Relaxed structures: Y2Cu2Te

In Y2Cu2Te, one Cu atom in 12 (site 2 of 2) was replaced by Fe, Co or Ni. All runs used one cell of 30 atoms, in which the atoms and the lattice relaxed.

Y2Cu2Te (P-6m2), relaxed in HSEsol:
{"group": "P-6m2", "cell": {"a": 4.108, "c": 7.748}, "sites": [["Cu", "1c", "1/3", "2/3", 0], ["Cu", "1e", "2/3", "1/3", 0], ["Te", "1f", "2/3", "1/3", 0.5], ["Y", "2g", 0, 0, 0.2359]]}

Fe substituting for Cu (site 2 of 2) in Y2Cu2Te (P-6m2), 1 in 12, spin-polarized, relaxed in r2SCAN:
{"group": "P-62m", "cell": {"a": 7.136, "c": 15.801}, "sites": [["Cu", "1b", 0, 0, 0.5], ["Cu", "2c", "1/3", "2/3", 0], ["Cu", "2d", "1/3", "2/3", 0.5], ["Cu", "3f", 0, 0.331, 0], ["Cu", "3g", 0, 0.3336, 0.5], ["Fe", "1a", 0, 0, 0], ["Te", "6i", 0, 0.3352, 0.2513], ["Y", "6i", 0, 0.6672, 0.3842], ["Y", "6i", 0, 0.6731, 0.1181]]}

Fe substituting for Cu (site 2 of 2) in Y2Cu2Te (P-6m2), 1 in 12, spin-polarized, relaxed in PBEsol:
{"group": "P-62m", "cell": {"a": 7.062, "c": 15.473}, "sites": [["Cu", "1b", 0, 0, 0.5], ["Cu", "2c", "1/3", "2/3", 0], ["Cu", "2d", "1/3", "2/3", 0.5], ["Cu", "3f", 0, 0.332, 0], ["Cu", "3g", 0, 0.3337, 0.5], ["Fe", "1a", 0, 0, 0], ["Te", "6i", 0, 0.3374, 0.2504], ["Y", "6i", 0, 0.6681, 0.3827], ["Y", "6i", 0, 0.6808, 0.1168]]}

Fe substituting for Cu (site 2 of 2) in Y2Cu2Te (P-6m2), 1 in 12, spin-polarized, relaxed in HSEsol:
{"group": "P-62m", "cell": {"a": 7.088, "c": 15.667}, "sites": [["Cu", "1b", 0, 0, 0.5], ["Cu", "2c", "1/3", "2/3", 0], ["Cu", "2d", "1/3", "2/3", 0.5], ["Cu", "3f", 0, 0.3368, 0], ["Cu", "3g", 0, 0.3335, 0.5], ["Fe", "1a", 0, 0, 0], ["Te", "6i", 0, 0.3339, 0.2519], ["Y", "6i", 0, 0.6671, 0.3826], ["Y", "6i", 0, 0.6706, 0.1213]]}

Fe substituting for Cu (site 2 of 2) in Y2Cu2Te (P-6m2), 1 in 12, spin-polarized, relaxed in HSE06:
{"group": "P-62m", "cell": {"a": 7.177, "c": 15.811}, "sites": [["Cu", "1b", 0, 0, 0.5], ["Cu", "2c", "1/3", "2/3", 0], ["Cu", "2d", "1/3", "2/3", 0.5], ["Cu", "3f", 0, 0.3368, 0], ["Cu", "3g", 0, 0.3335, 0.5], ["Fe", "1a", 0, 0, 0], ["Te", "6i", 0, 0.3341, 0.2518], ["Y", "6i", 0, 0.6672, 0.3825], ["Y", "6i", 0, 0.6708, 0.1213]]}

Co substituting for Cu (site 2 of 2) in Y2Cu2Te (P-6m2), 1 in 12, relaxed in r2SCAN:
{"group": "P-62m", "cell": {"a": 7.129, "c": 15.722}, "sites": [["Co", "1a", 0, 0, 0], ["Cu", "1b", 0, 0, 0.5], ["Cu", "2c", "1/3", "2/3", 0], ["Cu", "2d", "1/3", "2/3", 0.5], ["Cu", "3f", 0, 0.332, 0], ["Cu", "3g", 0, 0.3336, 0.5], ["Te", "6i", 0, 0.3366, 0.2501], ["Y", "6i", 0, 0.6678, 0.3831], ["Y", "6i", 0, 0.6801, 0.1159]]}

Co substituting for Cu (site 2 of 2) in Y2Cu2Te (P-6m2), 1 in 12, relaxed in PBEsol:
{"group": "P-62m", "cell": {"a": 7.062, "c": 15.456}, "sites": [["Co", "1a", 0, 0, 0], ["Cu", "1b", 0, 0, 0.5], ["Cu", "2c", "1/3", "2/3", 0], ["Cu", "2d", "1/3", "2/3", 0.5], ["Cu", "3f", 0, 0.3324, 0], ["Cu", "3g", 0, 0.3336, 0.5], ["Te", "6i", 0, 0.3371, 0.2501], ["Y", "6i", 0, 0.6679, 0.3827], ["Y", "6i", 0, 0.6797, 0.1166]]}

Co substituting for Cu (site 2 of 2) in Y2Cu2Te (P-6m2), 1 in 12, relaxed in HSE06:
{"group": "P-62m", "cell": {"a": 7.166, "c": 15.702}, "sites": [["Co", "1a", 0, 0, 0], ["Cu", "1b", 0, 0, 0.5], ["Cu", "2c", "1/3", "2/3", 0], ["Cu", "2d", "1/3", "2/3", 0.5], ["Cu", "3f", 0, 0.3346, 0], ["Cu", "3g", 0, 0.3338, 0.5], ["Te", "6i", 0, 0.3387, 0.2499], ["Y", "6i", 0, 0.6692, 0.381], ["Y", "6i", 0, 0.6864, 0.1168]]}

Ni substituting for Cu (site 2 of 2) in Y2Cu2Te (P-6m2), 1 in 12, relaxed in r2SCAN:
{"group": "P-62m", "cell": {"a": 7.134, "c": 15.71}, "sites": [["Cu", "1b", 0, 0, 0.5], ["Cu", "2c", "1/3", "2/3", 0], ["Cu", "2d", "1/3", "2/3", 0.5], ["Cu", "3f", 0, 0.3326, 0], ["Cu", "3g", 0, 0.3335, 0.5], ["Ni", "1a", 0, 0, 0], ["Te", "6i", 0, 0.3356, 0.25], ["Y", "6i", 0, 0.6674, 0.3832], ["Y", "6i", 0, 0.6759, 0.1161]]}

Ni substituting for Cu (site 2 of 2) in Y2Cu2Te (P-6m2), 1 in 12, relaxed in PBEsol:
{"group": "P-62m", "cell": {"a": 7.071, "c": 15.434}, "sites": [["Cu", "1b", 0, 0, 0.5], ["Cu", "2c", "1/3", "2/3", 0], ["Cu", "2d", "1/3", "2/3", 0.5], ["Cu", "3f", 0, 0.3328, 0], ["Cu", "3g", 0, 0.3335, 0.5], ["Ni", "1a", 0, 0, 0], ["Te", "6i", 0, 0.336, 0.25], ["Y", "6i", 0, 0.6675, 0.3828], ["Y", "6i", 0, 0.6756, 0.1167]]}

Ni substituting for Cu (site 2 of 2) in Y2Cu2Te (P-6m2), 1 in 12, relaxed in HSE06:
{"group": "P-62m", "cell": {"a": 7.171, "c": 15.699}, "sites": [["Cu", "1b", 0, 0, 0.5], ["Cu", "2c", "1/3", "2/3", 0], ["Cu", "2d", "1/3", "2/3", 0.5], ["Cu", "3f", 0, 0.3335, 0], ["Cu", "3g", 0, 0.3336, 0.5], ["Ni", "1a", 0, 0, 0], ["Te", "6i", 0, 0.337, 0.2498], ["Y", "6i", 0, 0.6684, 0.3813], ["Y", "6i", 0, 0.6793, 0.1172]]}
